Relaxed structures from a DFT study of interstitial Cl in amorphous InGaZnO4 (cooled at 270 K/ps)

They can include metastable forms and reference structures, such as a clean host or a free molecule. Learned potentials proposed many of the starting structures, and made any amorphous part.

A periodic cell (1 Cl, 24 Ga, 24 In, 96 O and 24 Zn atoms, charge -1), relaxed in r2SCAN:
169
Lattice="12.9061 0 0 0 12.9061 0 0 0 12.9061" pbc="T T T"
O 3.996 4.019 0.209
O 2.608 7.049 0.249
Zn 2.84 2.441 0.312
Zn 6.208 7.357 0.305
Zn 5.605 3.063 0.383
O 4.572 1.354 0.661
Cl 12.463 2.594 0.67
O 9.96 4.408 0.72
Ga 10.718 10.414 0.756
O 6.178 11.909 0.75
Zn 10.228 2.483 1.047
O 7.454 2.872 1.042
O 11.241 12.148 0.993
O 12.138 6.104 1.064
In 1.256 5.869 1.229
O 8.953 10.339 1.281
In 7.993 4.911 1.423
O 11.658 9.023 1.436
In 3.251 8.486 1.648
O 1.675 10.059 1.569
O 5.021 7.359 1.827
O 1.814 4.079 2.043
O 2.349 1.168 2.093
O 9.663 1.168 2.267
Zn 11.011 5.211 2.345
O 8.251 7.226 2.261
Zn 7.782 1.489 2.365
Ga 8.303 9.054 2.401
In 1.846 12.056 2.352
Ga 4.287 1.1 2.502
Zn 0.873 2.346 2.551
Ga 11.099 0.064 2.691
Zn 6.2 11.751 2.71
O 1.617 7.507 2.836
O 6.649 9.803 2.824
O 4.097 12.053 2.891
In 0.174 9.131 2.99
O 6.103 0.832 3.14
O 12.753 11.331 3.142
O 6.572 5.065 3.176
O 4.283 2.854 3.269
O 9.206 4.888 3.292
Ga 5.151 6.272 3.272
O 12.412 1.181 3.435
Ga 2.893 4.052 3.529
O 3.806 9.062 3.799
O 12.096 4.657 3.882
Ga 7.912 6.395 3.917
O 11.756 7.584 3.873
O 9.434 9.57 3.853
Zn 5.953 3.411 4.027
O 3.609 5.688 4.045
O 7.751 2.466 4.119
Ga 5.649 8.989 4.122
O 6.24 7.287 4.446
O 1.657 3.013 4.477
O 7.502 12.017 4.492
O 10.496 12.334 4.488
O 1.994 12.433 4.49
Ga 9.045 3.626 4.684
Ga 10.367 8.292 4.822
Ga 9.099 11.124 4.804
Ga 12.394 6.163 4.872
In 2.5 7.686 4.908
In 3.839 11.43 4.925
O 0.929 9.202 5.043
In 12.771 12.338 4.987
Ga 6.768 1.04 5.051
In 12.414 2.918 5.067
O 9.095 7.034 5.131
Zn 2.053 1.316 5.199
O 10.39 2.631 5.363
O 5.565 10.098 5.602
O 1.129 6.259 5.707
Zn 9.923 0.851 5.819
O 5.77 2.632 5.835
O 5.363 12.835 5.829
O 0.108 1.181 6.112
O 8.329 4.636 6.067
O 11.055 9.25 6.265
Ga 6.753 11.445 6.293
O 11.329 6.258 6.393
O 7.99 0.838 6.498
Ga 12.885 9.668 6.524
O 8.479 10.598 6.485
Ga 9.517 5.932 6.721
O 3.07 10.823 6.723
Zn 4.527 1.476 6.819
O 0.187 3.759 6.931
O 3.318 7.936 6.91
O 0.028 11.46 6.906
O 2.683 1.001 6.985
Zn 6.546 4.01 6.981
Ga 1.303 5.178 7.202
O 5.83 5.743 7.213
O 10.188 12.802 7.513
O 3.047 4.876 7.593
In 4.585 9.675 7.622
O 8.886 7.4 7.69
Zn 2.039 12.02 7.67
Zn 7.075 6.966 7.874
Zn 11.99 7.207 7.94
In 9.621 9.428 7.87
In 1.05 1.954 7.976
O 6.024 11.16 8.002
Ga 8.687 0.689 8.218
O 0.359 8.837 8.152
In 4.245 6.506 8.283
O 10.031 4.951 8.416
O 4.527 2.379 8.53
Zn 2.203 8.64 8.498
Zn 11.818 4.034 8.572
O 5.676 8.163 8.627
O 0.21 5.771 8.65
In 11.872 12.68 8.662
O 12.052 2.03 8.794
O 7.072 3.616 8.863
Ga 3.47 3.755 9.053
O 1.079 12.868 9.076
O 9.41 2.021 9.247
Ga 8.873 3.74 9.164
O 10.922 8.134 9.207
O 10.952 10.806 9.278
O 7.333 0.246 9.364
O 1.751 3.321 9.409
O 3.39 9.855 9.401
O 8.463 9.556 9.638
Ga 6.122 11.758 9.713
In 5.998 1.812 9.784
Zn 9.529 6.884 9.773
O 2.757 7.16 9.761
O 7.592 6.574 9.895
O 4.519 4.921 10.084
In 12.382 9.465 10.161
Zn 11.028 2.011 10.502
In 0.993 6.324 10.479
In 6.77 8.461 10.485
O 4.966 0.069 10.566
Ga 9.668 10.49 10.628
O 11.751 3.914 10.814
In 6.645 4.959 10.781
O 11.818 0.175 10.888
Zn 3.845 8.747 10.909
O 8.81 4.184 10.998
O 6.1 10.469 10.978
Zn 0.778 3.34 11.165
In 1.014 12.897 11.232
O 0.763 10.738 11.282
O 0.172 7.937 11.398
O 6.374 2.888 11.456
O 5.09 7.325 11.487
O 10.306 6.521 11.553
O 8.923 11.775 11.656
O 1.731 1.815 11.801
Ga 10.414 4.733 11.822
O 1.555 4.99 11.901
O 10.801 9.675 11.895
Zn 8.151 2.515 12.037
In 3.719 5.709 11.983
O 9.853 1.791 12.155
Zn 10.417 12.873 12.276
O 7.476 8.598 12.496
In 4.531 12.41 12.522
O 3.61 9.621 12.649
Ga 1.957 10.377 12.613
In 7.432 10.656 12.689
In 11.496 7.673 12.752
O 2.439 12.179 12.823
O 6.7 5.48 12.85

A periodic cell (1 Cl, 24 Ga, 24 In, 96 O and 24 Zn atoms, charge -1), relaxed in HSE06:
169
Lattice="12.9061 0 0 0 12.9061 0 0 0 12.9061" pbc="T T T"
O 4.009 3.995 0.153
Zn 2.84 2.44 0.281
Zn 5.618 3.053 0.347
O 2.611 6.962 0.282
Zn 6.186 7.335 0.288
O 4.574 1.356 0.667
Cl 12.441 2.68 0.718
O 9.937 4.431 0.711
O 6.153 11.883 0.719
Ga 10.708 10.399 0.78
Zn 10.21 2.503 1.046
O 7.456 2.878 1.032
O 11.2 12.136 1.043
O 12.148 6.106 1.057
In 1.242 5.824 1.24
O 8.939 10.305 1.276
In 7.98 4.911 1.434
O 11.683 9.027 1.439
In 3.225 8.439 1.634
O 1.708 10.095 1.561
O 5.022 7.361 1.819
O 1.854 4.03 1.988
O 2.352 1.069 2.087
O 9.64 1.201 2.279
Zn 11.007 5.218 2.337
O 8.239 7.256 2.291
Zn 7.752 1.497 2.361
Ga 8.29 9.074 2.447
Ga 4.288 1.07 2.499
Zn 0.9 2.279 2.523
In 1.855 11.997 2.463
Ga 11.052 0.103 2.702
Zn 6.145 11.732 2.677
O 1.588 7.498 2.822
O 6.647 9.834 2.876
In 0.182 9.12 3.003
O 4.094 12.035 2.962
O 6.109 0.781 3.15
O 6.564 5.071 3.175
O 12.81 11.268 3.207
O 4.274 2.809 3.271
O 9.195 4.901 3.277
Ga 5.147 6.282 3.263
O 12.42 1.142 3.422
Ga 2.902 4.028 3.491
O 3.793 8.96 3.772
O 12.12 4.693 3.869
Ga 7.905 6.402 3.927
O 11.743 7.608 3.882
O 9.426 9.602 3.888
Zn 5.935 3.411 4.024
O 3.609 5.656 4.006
O 7.728 2.479 4.1
Ga 5.612 8.98 4.119
O 1.643 3.005 4.423
O 6.23 7.29 4.442
O 10.506 12.349 4.494
O 7.537 12.052 4.615
O 2.004 12.442 4.555
Ga 9.027 3.633 4.661
Ga 10.357 8.303 4.835
Ga 12.396 6.192 4.868
In 2.493 7.678 4.907
Ga 9.127 11.141 4.87
In 12.434 2.955 5.042
In 3.879 11.531 5.013
In 12.76 12.351 4.991
Ga 6.808 1.048 5.09
O 9.087 7.049 5.137
O 0.923 9.156 5.069
Zn 2.027 1.341 5.216
O 10.419 2.672 5.284
O 5.527 10.1 5.592
O 1.136 6.248 5.697
Zn 9.974 0.91 5.815
O 5.765 2.643 5.829
O 5.405 12.855 5.895
O 8.323 4.662 6.025
O 0.092 1.205 6.091
O 11.046 9.262 6.276
Ga 6.747 11.382 6.299
O 11.33 6.286 6.382
O 8.079 1.057 6.497
Ga 12.877 9.667 6.526
O 8.493 10.589 6.536
Ga 9.523 5.929 6.719
O 3.088 10.842 6.748
Zn 4.527 1.508 6.833
O 0.207 3.754 6.914
O 3.32 7.924 6.907
O 0.028 11.46 6.891
O 2.676 1.026 6.989
Zn 6.568 4.02 6.965
Ga 1.306 5.178 7.194
O 5.836 5.746 7.225
O 10.213 12.832 7.504
O 3.041 4.874 7.601
In 4.56 9.664 7.646
Zn 2.001 12.03 7.645
O 8.894 7.385 7.704
Zn 7.075 6.969 7.9
In 9.628 9.403 7.889
In 1.032 1.951 7.971
Zn 11.98 7.198 7.953
O 6.033 11.107 8.003
Ga 8.721 0.739 8.195
O 0.346 8.848 8.16
O 10.045 4.888 8.337
In 4.247 6.495 8.27
O 4.545 2.389 8.541
Zn 11.815 4.02 8.543
Zn 2.188 8.603 8.475
O 0.213 5.762 8.64
O 5.658 8.158 8.632
In 11.853 12.684 8.695
O 12.05 2.031 8.798
O 7.095 3.633 8.852
Ga 3.472 3.749 9.051
O 1.051 12.867 9.069
Ga 8.889 3.752 9.165
O 10.934 8.145 9.219
O 7.339 0.255 9.28
O 9.403 2.027 9.297
O 10.945 10.807 9.293
O 1.766 3.279 9.402
O 3.364 9.813 9.4
In 6.053 1.841 9.741
O 2.742 7.125 9.742
O 8.505 9.463 9.684
Ga 6.146 11.78 9.681
O 7.569 6.595 9.918
Zn 9.473 7.031 9.869
O 4.521 4.912 10.073
In 12.389 9.474 10.167
O 5.019 0.111 10.52
Zn 11.032 2.022 10.525
In 0.978 6.316 10.464
In 6.712 8.476 10.489
Ga 9.677 10.464 10.647
O 11.735 3.925 10.823
In 6.64 4.971 10.781
O 11.824 0.18 10.896
Zn 3.775 8.668 10.898
O 8.818 4.216 10.986
O 6.134 10.505 10.952
Zn 0.767 3.336 11.144
In 1.027 12.884 11.21
O 0.742 10.736 11.305
O 6.399 2.893 11.425
O 0.17 7.926 11.372
O 5.074 7.279 11.469
O 10.313 6.555 11.583
O 8.931 11.751 11.664
O 1.657 1.805 11.841
Ga 10.409 4.766 11.822
O 1.553 4.982 11.858
O 10.814 9.675 11.915
Zn 8.175 2.552 12.028
In 3.699 5.678 11.962
O 9.855 1.781 12.175
Zn 10.424 12.863 12.285
O 7.421 8.607 12.478
In 4.58 12.475 12.455
O 3.552 9.499 12.639
Ga 1.989 10.398 12.602
In 7.431 10.646 12.682
O 2.539 12.169 12.65
O 6.717 5.468 12.847
In 11.536 7.686 12.761

A periodic cell (24 Ga, 24 In, 96 O and 24 Zn atoms), relaxed in r2SCAN:
168
Lattice="12.9061 0 0 0 12.9061 0 0 0 12.9061" pbc="T T T"
O 4.16 4.265 0.018
O 6.879 5.549 0.007
Zn 2.84 2.941 0.223
O 2.572 7.152 0.298
Zn 5.585 3.056 0.396
Zn 6.322 7.391 0.393
O 4.321 1.492 0.681
Ga 10.671 10.432 0.739
O 6.115 12.009 0.748
O 10.063 4.259 0.881
O 11.336 12.115 0.855
O 7.397 2.821 1.112
O 12.135 6.123 1.079
Zn 10.474 2.352 1.319
In 1.258 5.915 1.254
O 8.924 10.452 1.324
In 8.02 4.797 1.515
O 11.598 9.05 1.473
Zn 0.815 2.16 1.679
In 3.246 8.535 1.71
O 1.577 10.115 1.666
O 1.792 3.971 1.856
O 5.055 7.455 1.857
O 9.542 0.854 2.172
O 8.25 7.414 2.347
Zn 7.76 1.394 2.409
Zn 10.99 5.301 2.395
Ga 4.214 1.169 2.547
O 12.034 1.752 2.462
Ga 8.309 9.224 2.521
In 1.851 12.028 2.53
Ga 11.162 0.001 2.6
O 2.243 1.152 2.567
Zn 6.087 11.816 2.718
O 1.558 7.525 2.882
O 6.625 9.94 2.913
In 0.111 9.094 3
O 4.049 12.078 2.987
O 4.312 2.974 3.128
O 12.624 11.665 3.126
O 6.033 0.845 3.19
O 6.571 5.119 3.196
O 9.195 4.997 3.341
Ga 5.115 6.29 3.257
Ga 2.825 4.022 3.448
O 12.238 4.845 3.807
O 3.755 9.06 3.827
O 3.513 5.711 3.904
Ga 7.873 6.503 3.927
O 11.675 7.67 3.942
Zn 5.947 3.425 4.02
O 9.444 9.752 3.963
O 7.751 2.501 4.099
Ga 5.601 9.02 4.128
O 6.173 7.319 4.47
O 10.56 12.464 4.593
O 1.774 3.171 4.657
Ga 9.023 3.672 4.697
O 7.524 12.155 4.71
O 1.918 12.263 4.655
In 12.546 3.067 4.845
Ga 12.362 6.269 4.926
In 2.474 7.727 4.95
Ga 10.294 8.399 4.895
Zn 1.966 1.296 4.995
Ga 9.147 11.306 4.964
O 0.852 9.309 5.055
In 3.855 11.521 5.081
Ga 6.829 1.09 5.176
O 10.515 2.793 5.208
O 9.039 7.12 5.193
In 12.71 12.169 5.154
O 5.508 10.106 5.632
O 0.005 1.216 5.751
O 5.733 2.651 5.826
O 1.079 6.371 5.804
Zn 10.113 1.071 5.892
O 5.392 12.877 5.977
O 8.321 4.643 6.1
O 11.295 6.219 6.442
O 11.065 9.247 6.372
Ga 6.71 11.386 6.367
O 8.156 1.249 6.547
O 8.487 10.648 6.593
Ga 9.471 5.954 6.738
Ga 0.003 9.632 6.652
Zn 4.438 1.549 6.822
O 2.577 1.032 6.898
O 0.208 3.73 6.886
O 3.072 10.851 6.86
Zn 6.567 3.971 7.014
O 3.259 7.906 6.997
O 0.038 11.439 7.088
Ga 1.286 5.179 7.199
O 5.8 5.697 7.203
O 10.248 12.867 7.515
O 2.97 4.785 7.72
In 4.528 9.604 7.697
O 8.849 7.373 7.768
Zn 2.075 12.065 7.815
Zn 7.038 6.893 7.925
In 9.588 9.396 7.938
In 1.064 1.999 7.967
Zn 11.952 7.176 8
O 5.993 11.055 8.064
Ga 8.724 0.725 8.22
In 4.228 6.432 8.312
O 0.379 8.772 8.252
Zn 11.737 3.995 8.371
O 10.003 4.916 8.463
O 4.519 2.346 8.581
O 0.14 5.674 8.663
O 5.646 8.095 8.681
O 12.052 2.062 8.751
Zn 2.206 8.52 8.756
In 11.87 12.673 8.751
O 7.089 3.582 8.906
O 1.095 0.042 9.202
Ga 3.478 3.709 9.181
O 7.314 0.196 9.272
Ga 8.876 3.702 9.26
O 10.887 8.103 9.273
O 10.922 10.808 9.341
O 9.41 1.973 9.399
O 3.364 9.827 9.511
O 1.85 3.045 9.676
O 8.403 9.6 9.662
Ga 6.111 11.732 9.739
In 6.055 1.797 9.786
Zn 9.537 6.781 9.833
O 2.694 6.933 9.848
O 7.586 6.493 9.946
O 4.588 4.933 10.087
In 12.341 9.463 10.23
Zn 11.059 2.067 10.543
In 0.829 6.253 10.514
In 6.824 8.401 10.51
O 4.993 0.072 10.608
Ga 9.61 10.505 10.668
O 11.778 0.23 10.905
In 6.665 4.887 10.903
O 11.768 3.897 10.978
O 5.996 10.413 11.003
O 8.831 4.134 11.096
Zn 4.158 9.193 11.111
Zn 0.721 3.375 11.261
In 0.907 0.081 11.379
O 0.114 7.911 11.434
O 0.688 10.771 11.371
O 6.456 2.791 11.516
O 10.28 6.446 11.636
O 5.11 7.517 11.592
O 8.85 11.811 11.664
In 3.659 5.986 11.82
O 10.726 9.643 11.913
Ga 10.413 4.665 11.976
O 1.552 5.016 11.972
Zn 8.249 2.476 12.195
Zn 10.326 0.004 12.305
O 10.033 1.885 12.346
O 1.185 1.974 12.55
O 7.537 8.66 12.504
In 4.45 12.526 12.564
Ga 1.88 10.469 12.709
In 7.365 10.697 12.738
In 11.429 7.677 12.789
O 3.597 9.852 12.847
O 2.342 12.306 12.832
